Relaxed structures: MoSTe on PbI2

In the stack, the two sheets are strained by up to about 3% to share a cell.

The stack (I8Mo7Pb4S7Te7), relaxed in r2SCAN+rVV10:
33
Lattice="9.0021 0 0 -4.501 7.796 0 0 0 24.991" pbc="T T F"
I 0.001 2.599 6.971
I 4.5 2.598 6.97
I -2.251 6.498 6.971
I 2.252 6.496 6.971
Pb 4.5 0.003 8.878
Pb -2.251 3.898 8.877
Pb 2.252 3.897 8.877
Pb -4.5 7.795 8.88
I 2.255 1.297 10.807
I 6.749 1.301 10.808
I -0.005 5.194 10.787
I 4.505 5.201 10.805
Te 4.171 0.911 14.644
Te 6.741 3.145 14.644
Te -2.902 6.483 14.644
Te 2.885 7.589 14.648
Te 0.947 2.03 14.65
Te 3.519 4.249 14.652
Te 0.314 5.369 14.668
Mo 0.31 0.169 16.519
Mo 6.098 1.284 16.515
Mo 2.882 2.394 16.52
Mo -0.336 3.511 16.525
Mo 5.453 4.625 16.517
Mo 2.242 5.738 16.528
Mo -0.977 6.856 16.524
S 4.171 0.914 17.973
S 0.952 2.026 17.975
S 6.738 3.139 17.972
S 3.526 4.251 17.977
S 0.308 5.368 17.982
S -2.906 6.48 17.972
S 2.882 7.597 17.976
